Relaxed structures from a DFT study of Ge on C's site at the coherent twin boundary on (111) in SiC (F-43m)

They can include metastable forms and reference structures, such as a clean host or a free molecule. Learned potentials proposed many of the starting structures, and made any amorphous part.

A guest at one site (C167GeSi168), relaxed in r2SCAN:
336
Lattice="9.2414 -5.3355 0 0 10.671 0 0 0 35.2273" pbc="T T T"
C 4.617 -2.662 1.858
C 7.702 -2.666 1.858
C 0.003 0.001 1.858
C 3.085 0.003 1.858
C 6.164 0.001 1.867
C 1.546 2.669 1.858
C 4.631 2.673 1.857
C 7.706 2.667 1.858
C 0.003 5.329 1.857
C 3.084 5.337 1.867
C 6.163 5.339 1.858
C 1.543 8.002 1.858
Si 6.155 -3.551 2.477
Si 1.546 -0.889 2.481
Si 4.622 -0.886 2.492
Si 7.705 -0.891 2.492
Si 0.004 1.782 2.481
Si 3.093 1.785 2.477
Si 6.167 1.781 2.492
Si 1.544 4.444 2.492
Si 4.627 4.449 2.492
Si 7.703 4.446 2.481
Si 0.004 7.105 2.477
Si 3.081 7.117 2.492
C 6.146 -3.546 4.354
C 1.546 -0.89 4.364
C 4.62 -0.885 4.381
C 7.704 -0.894 4.381
C 0.004 1.78 4.364
C 3.103 1.79 4.354
C 6.17 1.781 4.381
C 1.545 4.441 4.381
C 7.704 4.446 4.364
C 4.629 4.45 4.381
C 0.004 7.093 4.354
C 3.079 7.116 4.381
Si 7.681 -4.432 4.962
Si 3.08 -1.776 5.01
Si 6.158 -1.777 5.006
Si 1.568 0.903 4.961
Si 4.629 0.894 5.006
Si 7.707 0.883 5.006
Si 0.004 3.552 5.01
Si 3.091 3.559 5.006
Si 6.169 3.56 5.011
Si 1.542 6.219 5.006
Si 4.62 6.23 5.006
Si 0.004 8.865 4.961
C 7.666 -4.424 6.825
C 1.583 0.911 6.825
C 0.004 8.847 6.825
C 3.077 -1.775 6.907
C 6.156 -1.777 6.896
C 4.63 0.895 6.895
C 7.707 0.88 6.895
C 0.004 3.548 6.907
C 3.092 3.558 6.896
C 6.172 3.561 6.907
C 1.541 6.216 6.896
C 4.618 6.23 6.896
Si 0.004 -0.001 7.255
Si 4.618 -2.665 7.537
Si 7.693 -2.668 7.53
Si 3.09 0.009 7.53
Si 6.164 -0.001 7.533
Si 1.555 2.667 7.529
Si 4.631 2.671 7.537
Si 7.711 2.657 7.53
Si 0.003 5.327 7.537
Si 3.084 5.335 7.533
Si 6.158 5.345 7.53
Si 1.538 7.992 7.53
C 4.611 -2.663 9.435
C 7.657 -2.608 9.434
Ge 0.002 -0.002 9.435
C 3.159 0.008 9.434
C 6.163 -0.002 9.43
C 7.674 2.595 9.434
C 1.589 2.727 9.434
C 4.634 2.673 9.435
C 0.002 5.321 9.435
C 3.083 5.334 9.43
C 6.087 5.344 9.434
C 1.572 7.931 9.434
Si 3.076 -1.776 10.063
Si 6.131 -1.75 10.065
Si 7.692 0.845 10.065
Si 4.665 0.9 10.065
Si 0.002 3.548 10.063
Si 3.114 3.586 10.065
Si 6.169 3.559 10.063
Si 1.553 6.18 10.065
Si 4.58 6.235 10.065
Si 7.48 -4.319 10.165
Si 1.766 1.017 10.164
Si 0.002 8.633 10.165
C 6.15 -1.776 11.962
C 1.583 0.912 12.028
C 4.631 0.895 11.961
C 7.704 0.875 11.962
C 0.001 3.549 11.954
C 3.093 3.56 11.962
C 6.166 3.558 11.954
C 1.539 6.21 11.961
C 4.611 6.231 11.962
C 7.659 6.247 12.028
C 0 8.841 12.028
C 3.076 8.893 11.954
Si 4.616 -0.884 12.59
Si 7.698 -0.9 12.59
Si 0 1.781 12.599
Si 3.11 1.794 12.631
Si 6.17 1.777 12.59
Si 1.544 4.436 12.59
Si 7.697 4.442 12.599
Si 4.626 4.452 12.59
Si 0 7.078 12.631
Si 3.072 7.113 12.59
Si 6.131 7.129 12.631
Si 1.545 9.777 12.599
C 9.24 -3.558 14.485
C 4.615 -0.888 14.479
C 7.699 -0.896 14.479
C 3.096 1.786 14.506
C 6.165 1.779 14.479
C 9.24 1.757 14.505
C 1.54 4.439 14.479
C 4.624 4.448 14.479
C 7.699 4.444 14.485
C 3.074 7.114 14.479
C 6.143 7.122 14.506
C 1.54 9.779 14.485
Si 7.697 -2.67 15.114
Si 3.08 0.001 15.114
Si 6.159 -0.002 15.105
Si 9.24 -0.015 15.119
Si 1.542 2.665 15.114
Si 4.63 2.672 15.119
Si 7.702 2.664 15.114
Si 3.079 5.334 15.105
Si 6.158 5.337 15.114
Si 9.24 5.334 15.11
Si 1.537 7.999 15.114
Si 4.608 8.008 15.119
C 7.698 -2.669 16.998
C 3.078 -0.001 16.998
C 6.158 -0.001 16.992
C 9.239 -0.008 17.001
C 1.538 2.666 16.998
C 4.624 2.67 17.001
C 7.699 2.666 16.998
C 3.078 5.334 16.992
C 6.158 5.335 16.998
C 9.239 5.334 16.996
C 1.537 8.002 16.998
C 4.612 8.005 17.001
Si 6.156 -1.779 17.622
Si 9.238 -1.783 17.627
Si 1.537 0.888 17.623
Si 4.619 0.889 17.622
Si 7.698 0.886 17.622
Si 3.079 3.557 17.622
Si 6.161 3.557 17.627
Si 9.238 3.556 17.623
Si 1.537 6.222 17.622
Si 4.616 6.225 17.622
Si 7.698 6.224 17.623
Si 3.075 8.893 17.627
C 6.157 -1.778 19.507
C 9.238 -1.78 19.51
C 1.536 0.889 19.508
C 4.618 0.889 19.507
C 7.697 0.888 19.507
C 3.077 3.557 19.507
C 6.158 3.557 19.51
C 9.238 3.557 19.508
C 1.537 6.224 19.507
C 4.616 6.225 19.507
C 7.697 6.224 19.508
C 3.075 8.893 19.51
Si 9.237 -3.558 20.135
Si 4.617 -0.889 20.134
Si 7.697 -0.89 20.134
Si 3.077 1.779 20.133
Si 6.157 1.778 20.134
Si 9.237 1.778 20.133
Si 1.537 4.446 20.134
Si 4.617 4.447 20.134
Si 7.698 4.446 20.135
Si 3.076 7.114 20.134
Si 6.157 7.114 20.133
Si 1.536 9.782 20.135
C 9.237 -3.557 22.019
C 4.617 -0.888 22.018
C 7.697 -0.889 22.018
C 3.077 1.779 22.018
C 6.157 1.779 22.018
C 9.237 1.779 22.018
C 1.536 4.447 22.018
C 4.617 4.447 22.018
C 7.697 4.447 22.019
C 3.076 7.115 22.018
C 6.157 7.115 22.018
C 1.536 9.783 22.019
Si 7.697 -2.667 22.644
Si 3.076 0.001 22.644
Si 6.157 0.001 22.644
Si 9.237 0.001 22.643
Si 1.536 2.669 22.644
Si 4.617 2.669 22.643
Si 7.697 2.669 22.644
Si 3.076 5.336 22.644
Si 6.157 5.337 22.644
Si 9.237 5.336 22.645
Si 1.536 8.004 22.644
Si 4.616 8.004 22.643
C 9.238 -5.334 24.528
C 4.617 -2.666 24.527
C 7.697 -2.666 24.527
C 3.077 0.002 24.527
C 6.157 0.002 24.528
C 9.238 0.002 24.527
C 1.537 2.67 24.527
C 4.617 2.67 24.527
C 7.698 2.669 24.527
C 3.077 5.337 24.528
C 6.157 5.337 24.527
C 1.536 8.005 24.527
Si 7.698 -4.444 25.158
Si 3.077 -1.777 25.158
Si 6.157 -1.777 25.158
Si 9.238 -1.777 25.158
Si 1.537 0.891 25.158
Si 4.617 0.891 25.158
Si 7.698 0.891 25.158
Si 3.077 3.559 25.158
Si 6.157 3.559 25.158
Si 9.238 3.559 25.158
Si 1.537 6.227 25.158
Si 4.617 6.227 25.158
C 7.699 -4.444 27.048
C 3.078 -1.776 27.048
C 6.158 -1.776 27.048
C 9.239 -1.776 27.048
C 1.538 0.892 27.048
C 4.618 0.892 27.048
C 7.699 0.892 27.048
C 3.078 3.56 27.048
C 6.159 3.56 27.048
C 9.239 3.56 27.048
C 1.538 6.227 27.048
C 4.618 6.227 27.048
Si 9.239 -5.333 27.671
Si 4.618 -2.665 27.672
Si 7.699 -2.665 27.672
Si 3.078 0.003 27.672
Si 6.159 0.003 27.671
Si 9.239 0.003 27.672
Si 1.538 2.67 27.672
Si 4.619 2.671 27.672
Si 7.699 2.67 27.672
Si 3.078 5.338 27.671
Si 6.159 5.338 27.672
Si 1.538 8.006 27.672
C 4.62 -2.665 29.556
C 7.7 -2.665 29.556
C -0.001 0.003 29.555
C 3.08 0.003 29.556
C 6.16 0.003 29.555
C 1.54 2.671 29.556
C 4.62 2.671 29.556
C 7.7 2.671 29.556
C -0.001 5.338 29.556
C 3.08 5.338 29.555
C 6.16 5.339 29.556
C 1.539 8.006 29.556
Si 6.16 -3.554 30.182
Si 1.539 -0.886 30.181
Si 4.62 -0.886 30.182
Si 7.7 -0.886 30.182
Si -0.001 1.781 30.181
Si 3.08 1.782 30.182
Si 6.161 1.781 30.182
Si 1.54 4.449 30.182
Si 4.62 4.449 30.182
Si 7.701 4.449 30.181
Si -0.001 7.117 30.182
Si 3.08 7.117 30.182
C 6.161 -3.554 32.067
C 1.541 -0.886 32.065
C 4.621 -0.886 32.066
C 7.702 -0.887 32.066
C 0.001 1.781 32.065
C 3.082 1.782 32.067
C 6.162 1.781 32.066
C 1.541 4.449 32.066
C 4.622 4.449 32.066
C 7.702 4.449 32.065
C 0.001 7.116 32.067
C 3.081 7.117 32.066
Si 7.702 -4.443 32.691
Si 3.081 -1.775 32.691
Si 6.161 -1.775 32.693
Si 1.541 0.892 32.691
Si 4.622 0.892 32.693
Si 7.702 0.891 32.693
Si 0.001 3.559 32.691
Si 3.082 3.56 32.693
Si 6.163 3.56 32.691
Si 1.541 6.227 32.693
Si 4.621 6.228 32.693
Si 0.001 8.895 32.691
C 7.703 -4.444 34.576
C 3.081 -1.775 34.574
C 6.162 -1.776 34.578
C 1.543 0.892 34.576
C 4.624 0.892 34.578
C 7.704 0.89 34.578
C 0.002 3.557 34.574
C 3.084 3.56 34.578
C 6.165 3.56 34.574
C 1.543 6.225 34.578
C 4.622 6.228 34.578
C 0.002 8.894 34.576
Si 4.62 -2.664 35.202
Si 7.703 -2.665 35.201
Si 0.003 0.002 35.201
Si 3.084 0.003 35.201
Si 6.163 0.002 35.206
Si 1.544 2.67 35.201
Si 4.627 2.672 35.202
Si 7.704 2.669 35.201
Si 0.003 5.334 35.202
Si 3.083 5.338 35.206
Si 6.163 5.338 35.201
Si 1.543 8.005 35.201

A guest at one site (C167GeSi168), relaxed in r2SCAN:
336
Lattice="9.2414 -5.3355 0 0 10.671 0 0 0 35.2273" pbc="T T T"
C 7.682 -2.656 1.838
C 4.639 2.679 1.838
C 1.54 7.983 1.838
C 4.616 -2.666 1.865
C 3.082 0 1.852
C 6.158 0.004 1.865
C 9.24 -0.003 1.865
C 1.54 2.671 1.852
C 7.705 2.669 1.865
C 3.081 5.332 1.865
C 6.164 5.339 1.865
C 9.239 5.335 1.852
Si 9.215 -3.541 2.448
Si 3.106 1.794 2.448
Si 1.54 9.753 2.448
Si 6.157 -3.553 2.491
Si 4.619 -0.888 2.494
Si 7.696 -0.887 2.491
Si 6.164 1.783 2.491
Si 1.54 4.445 2.494
Si 4.625 4.448 2.491
Si 7.703 4.448 2.494
Si 0.001 7.11 2.491
Si 3.079 7.11 2.491
C 9.199 -3.533 4.314
C 3.121 1.803 4.314
C 1.54 9.735 4.314
C 6.157 -3.553 4.382
C 4.62 -0.889 4.387
C 7.696 -0.887 4.382
C 6.164 1.782 4.382
C 1.54 4.447 4.387
C 4.624 4.448 4.382
C 7.701 4.447 4.387
C 0 7.11 4.382
C 3.079 7.11 4.382
Si 1.54 0.89 4.727
Si 6.162 -1.779 5.02
Si 9.238 -1.771 5.012
Si 4.627 0.889 5.012
Si 7.7 0.89 5.012
Si 3.083 3.564 5.012
Si 6.159 3.557 5.02
Si 9.236 3.552 5.012
Si 1.539 6.227 5.02
Si 4.62 6.225 5.012
Si 7.693 6.224 5.012
Si 3.084 8.887 5.012
C 6.168 -1.782 6.913
C 9.203 -1.71 6.911
Ge 1.539 0.89 6.891
C 4.697 0.888 6.91
C 7.7 0.89 6.901
C 9.2 3.492 6.911
C 3.117 3.625 6.911
C 6.153 3.553 6.913
C 1.539 6.234 6.913
C 4.62 6.225 6.901
C 7.623 6.224 6.911
C 3.12 8.827 6.911
Si 6.202 -0.005 7.544
Si 9.224 0.04 7.544
Si 7.674 2.634 7.544
Si 6.118 5.33 7.544
Si 3.096 5.376 7.544
Si 4.646 7.97 7.544
Si 7.702 -2.668 7.555
Si 3.301 -0.128 7.635
Si 4.618 2.667 7.555
Si 1.539 2.925 7.635
Si 9.019 5.208 7.635
Si 1.539 8.005 7.555
C 6.17 -0.003 9.445
C 9.238 0.011 9.445
C 7.692 2.661 9.445
C 3.082 5.347 9.445
C 6.15 5.333 9.445
C 4.628 7.996 9.445
C 7.707 -2.671 9.453
C 3.122 -0.024 9.503
C 1.539 2.717 9.503
C 4.613 2.664 9.453
C 9.198 5.311 9.504
C 1.539 8.012 9.453
Si 6.164 -1.78 10.075
Si 9.232 -1.76 10.099
Si 1.539 0.89 10.051
Si 4.639 0.888 10.099
Si 7.7 0.89 10.08
Si 9.229 3.541 10.099
Si 3.088 3.575 10.099
Si 6.156 3.555 10.075
Si 1.539 6.23 10.075
Si 4.62 6.225 10.08
Si 7.68 6.224 10.099
Si 3.09 8.876 10.099
C 6.159 -1.777 11.964
C 9.233 -1.772 11.978
C 1.539 0.89 11.951
C 4.629 0.893 11.978
C 7.7 0.89 11.967
C 9.239 3.548 11.978
C 3.087 3.563 11.978
C 6.161 3.558 11.964
C 1.539 6.224 11.964
C 4.62 6.225 11.967
C 7.691 6.229 11.978
C 3.081 8.883 11.978
Si 6.156 -3.553 12.6
Si 9.24 -3.556 12.59
Si 1.539 -0.89 12.59
Si 4.621 -0.889 12.597
Si 7.695 -0.887 12.6
Si 3.08 1.779 12.59
Si 6.164 1.782 12.599
Si 1.539 4.448 12.597
Si 4.625 4.449 12.6
Si 7.699 4.446 12.597
Si 0 7.109 12.6
Si 3.079 7.109 12.6
C 6.158 -3.555 14.483
C 1.54 -0.888 14.477
C 4.62 -0.889 14.481
C 7.698 -0.888 14.483
C 0 1.779 14.477
C 3.079 1.779 14.477
C 6.163 1.781 14.483
C 1.54 4.447 14.481
C 4.623 4.448 14.483
C 7.7 4.447 14.481
C 0 7.112 14.483
C 3.08 7.112 14.483
Si 4.619 -2.667 15.109
Si 7.7 -2.667 15.106
Si 0 0.001 15.105
Si 3.08 0.001 15.105
Si 6.16 0.001 15.109
Si 9.24 -0.001 15.109
Si 1.54 2.668 15.105
Si 4.62 2.668 15.106
Si 7.702 2.668 15.109
Si 3.08 5.335 15.109
Si 6.161 5.337 15.109
Si 1.54 8.003 15.106
C 4.62 -2.667 16.993
C 7.701 -2.668 16.991
C 0 0.001 16.99
C 3.08 0.001 16.99
C 6.16 0.001 16.993
C 1.54 2.668 16.99
C 4.62 2.668 16.991
C 7.702 2.668 16.993
C 0 5.335 16.993
C 3.081 5.335 16.993
C 6.161 5.336 16.993
C 1.54 8.004 16.991
Si 7.702 -4.446 17.617
Si 3.08 -1.778 17.617
Si 6.161 -1.778 17.617
Si 1.54 0.89 17.616
Si 4.62 0.89 17.617
Si 7.701 0.89 17.618
Si 0 3.557 17.617
Si 3.08 3.557 17.617
Si 6.161 3.557 17.617
Si 1.54 6.225 17.617
Si 4.621 6.225 17.618
Si 0 8.893 17.617
C 7.702 -4.446 19.502
C 3.081 -1.778 19.502
C 6.161 -1.778 19.502
C 1.541 0.89 19.502
C 4.621 0.89 19.502
C 7.702 0.89 19.503
C 0 3.557 19.502
C 3.081 3.557 19.502
C 6.161 3.557 19.502
C 1.541 6.225 19.502
C 4.621 6.225 19.503
C 0.001 8.893 19.502
Si 6.161 -3.557 20.128
Si 1.541 -0.889 20.128
Si 4.621 -0.889 20.128
Si 7.702 -0.889 20.128
Si 0.001 1.779 20.128
Si 3.081 1.779 20.128
Si 6.161 1.779 20.128
Si 1.541 4.447 20.128
Si 4.621 4.447 20.128
Si 7.702 4.447 20.128
Si 0 7.115 20.128
Si 3.081 7.115 20.128
C 6.162 -3.556 22.013
C 1.541 -0.889 22.013
C 4.621 -0.889 22.013
C 7.702 -0.889 22.013
C 0.001 1.779 22.013
C 3.081 1.779 22.013
C 6.162 1.779 22.013
C 1.541 4.447 22.013
C 4.621 4.447 22.013
C 7.702 4.447 22.013
C 0.001 7.115 22.013
C 3.081 7.115 22.013
Si 4.621 -2.667 22.638
Si 7.702 -2.667 22.638
Si 0.001 0.001 22.638
Si 3.081 0.001 22.638
Si 6.162 0.001 22.638
Si 1.541 2.668 22.638
Si 4.621 2.668 22.638
Si 7.702 2.668 22.638
Si 0.001 5.336 22.638
Si 3.081 5.336 22.638
Si 6.162 5.336 22.638
Si 1.541 8.004 22.638
C 4.622 -2.667 24.522
C 7.702 -2.667 24.522
C 0.001 0.001 24.522
C 3.081 0.001 24.522
C 6.162 0.001 24.522
C 1.541 2.668 24.522
C 4.622 2.668 24.522
C 7.702 2.668 24.522
C 0.001 5.336 24.522
C 3.081 5.336 24.522
C 6.162 5.336 24.522
C 1.541 8.004 24.522
Si 7.702 -4.446 25.153
Si 3.081 -1.778 25.153
Si 6.162 -1.778 25.153
Si 1.541 0.89 25.152
Si 4.622 0.89 25.153
Si 7.702 0.89 25.153
Si 0.001 3.558 25.153
Si 3.081 3.558 25.153
Si 6.162 3.558 25.153
Si 1.541 6.225 25.153
Si 4.622 6.225 25.153
Si 0.001 8.893 25.153
C 7.702 -4.445 27.042
C 3.081 -1.778 27.042
C 6.162 -1.778 27.043
C 1.541 0.89 27.042
C 4.622 0.89 27.042
C 7.702 0.89 27.042
C 0.001 3.558 27.042
C 3.082 3.558 27.042
C 6.162 3.558 27.043
C 1.541 6.225 27.043
C 4.622 6.225 27.042
C 0.001 8.893 27.042
Si 4.622 -2.667 27.666
Si 7.702 -2.667 27.667
Si 0.001 0.001 27.666
Si 3.081 0.001 27.666
Si 6.162 0.001 27.666
Si 1.541 2.668 27.666
Si 4.622 2.669 27.667
Si 7.702 2.668 27.666
Si 0.001 5.336 27.666
Si 3.082 5.336 27.666
Si 6.162 5.336 27.666
Si 1.541 8.004 27.667
C 0.001 0.001 29.55
C 3.081 0.001 29.55
C 1.541 2.668 29.55
C 4.621 -2.667 29.551
C 7.702 -2.667 29.551
C 6.162 0.001 29.551
C 4.622 2.669 29.551
C 7.702 2.668 29.551
C 0.001 5.336 29.551
C 3.081 5.336 29.551
C 6.162 5.336 29.551
C 1.541 8.004 29.551
Si 6.161 -3.556 30.177
Si 1.541 -0.889 30.176
Si 4.621 -0.888 30.176
Si 7.701 -0.888 30.177
Si 0.001 1.779 30.176
Si 3.081 1.779 30.176
Si 6.162 1.779 30.177
Si 1.541 4.446 30.176
Si 4.622 4.447 30.177
Si 7.703 4.447 30.176
Si 0.001 7.114 30.177
Si 3.081 7.114 30.177
C 6.16 -3.556 32.062
C 1.541 -0.889 32.061
C 4.62 -0.888 32.059
C 7.7 -0.888 32.062
C 0 1.779 32.061
C 3.081 1.779 32.061
C 6.163 1.78 32.062
C 1.541 4.445 32.059
C 4.622 4.448 32.062
C 7.703 4.448 32.059
C 0.001 7.113 32.062
C 3.081 7.113 32.062
Si 7.701 -4.445 32.686
Si 3.081 -1.779 32.686
Si 6.158 -1.776 32.686
Si 1.541 0.89 32.687
Si 4.622 0.89 32.686
Si 7.702 0.89 32.691
Si 0 3.558 32.686
Si 3.082 3.558 32.686
Si 6.165 3.56 32.686
Si 1.541 6.222 32.686
Si 4.621 6.225 32.691
Si 0 8.892 32.686
C 7.7 -4.444 34.571
C 6.154 -1.774 34.569
C 9.239 -1.777 34.571
C 1.54 0.89 34.572
C 4.622 0.892 34.571
C 7.701 0.89 34.578
C 3.083 3.558 34.571
C 6.168 3.562 34.569
C 1.54 6.218 34.569
C 4.621 6.225 34.578
C 0.001 8.891 34.571
C 3.08 8.891 34.571
Si 4.619 -2.666 35.203
Si 7.692 -2.662 35.189
Si 3.082 0 35.194
Si 6.159 0.002 35.203
Si 1.54 2.671 35.194
Si 4.63 2.674 35.189
Si 7.703 2.669 35.203
Si 0 5.334 35.203
Si 3.081 5.334 35.203
Si 6.163 5.338 35.203
Si 9.24 5.335 35.194
Si 1.54 7.994 35.189
